Relaxed structures: P21 HfZrO4(10-2) [ferroelectric hafnia (210)] on F-43m BN(110)

1 cell of HfZrO4(10-2) on 6 of BN(110), with [010] along [1-10]; the film is strained by +0.9% and −4.7% in the plane and +2.0% along its normal. The learned potential PET-MAD placed the film on the substrate, for up to three pairs of terminations. DFT then relaxed up to 6 Å on each side of the interface, with the rest of the substrate held and the rest of the film rigid, and the same atoms of each slab alone.

The strained slab of P21 HfZrO4(10-2) [ferroelectric hafnia (210)] alone (16 Hf, 64 O and 16 Zr atoms), relaxed in r2SCAN+rVV10:
96
Lattice="5.1061 0 0 0 10.8317 0 0 0 32" pbc="T T F"
O 2.47 1.355 6.675
O 2.7 6.842 6.771
Zr 3.564 2.806 7.362
O 2.297 4.317 7.583
Hf 1.537 8.168 7.57
O 4.835 4.511 7.727
O 2.788 9.687 7.699
O 0.235 9.82 7.807
Zr 1.507 0.507 8.23
O 0.182 2.085 8.162
Hf 3.521 5.889 8.326
O 5.101 7.266 8.527
O 2.724 2.399 9.208
Hf 1.009 3.791 9.169
O 2.562 7.657 9.29
Zr 3.978 9.347 9.38
O 2.553 0.011 9.952
O 2.368 5.185 10.027
O 5.092 0.196 10.123
O 4.887 5.311 10.198
Zr 1.099 6.813 10.637
O 0.431 8.668 10.593
O 0.333 2.766 10.845
Hf 3.74 1.56 10.884
O 3.022 9.135 11.634
Hf 1.219 10.233 11.654
O 2.929 3.202 11.93
Zr 3.714 5.017 11.925
O 2.414 6.624 12.261
O 4.986 6.756 12.432
O 2.434 0.882 12.456
O 4.964 0.974 12.6
Zr 1.16 2.579 12.946
O 0.443 4.431 12.889
Hf 3.699 8.183 13.235
O 0.454 9.244 13.235
O 3.006 4.965 14.029
Hf 1.145 6.026 14.028
Zr 3.712 0.797 14.317
O 2.997 9.778 14.375
O 2.412 2.402 14.662
O 4.986 2.495 14.805
O 2.434 7.453 14.829
O 4.964 7.544 14.973
O 0.443 0.17 15.262
Zr 1.16 9.149 15.319
Hf 3.699 3.922 15.608
O 0.454 4.982 15.608
O 3.006 0.704 16.402
Hf 1.145 1.765 16.401
O 2.997 5.517 16.748
Zr 3.712 7.367 16.69
O 2.412 8.972 17.034
O 2.434 3.191 17.202
O 4.986 9.065 17.178
O 4.964 3.283 17.346
O 0.443 6.74 17.635
Zr 1.16 4.887 17.692
O 0.454 0.721 17.981
Hf 3.699 10.492 17.981
O 3.006 7.274 18.775
Hf 1.145 8.335 18.774
O 2.997 1.255 19.121
Zr 3.712 3.106 19.063
O 2.412 4.711 19.407
O 4.986 4.804 19.551
O 2.434 9.762 19.575
O 4.964 9.853 19.719
Zr 1.151 0.657 20.074
O 0.382 2.481 20.075
Hf 3.777 6.283 20.349
O 0.47 7.371 20.382
Hf 1.191 4.124 21.116
O 2.893 2.923 21.165
O 2.976 7.847 21.414
Zr 3.649 9.697 21.359
O 2.336 0.373 21.799
O 2.539 5.494 21.885
O 4.926 0.491 21.963
O 5.104 5.662 22.067
Zr 1.418 7.164 22.619
O 0.013 8.859 22.711
Hf 3.566 1.89 22.828
O 0.179 3.274 22.787
O 2.553 9.257 23.478
Hf 0.975 10.626 23.671
Zr 4.051 5.19 23.785
O 2.751 3.595 23.852
O 2.787 6.703 24.212
O 2.287 1.176 24.275
O 0.231 6.835 24.308
O 4.856 1.357 24.41
Hf 4.089 8.358 24.429
Zr 1.011 2.881 24.618
O 0.162 9.672 25.237
O 5.049 4.334 25.336
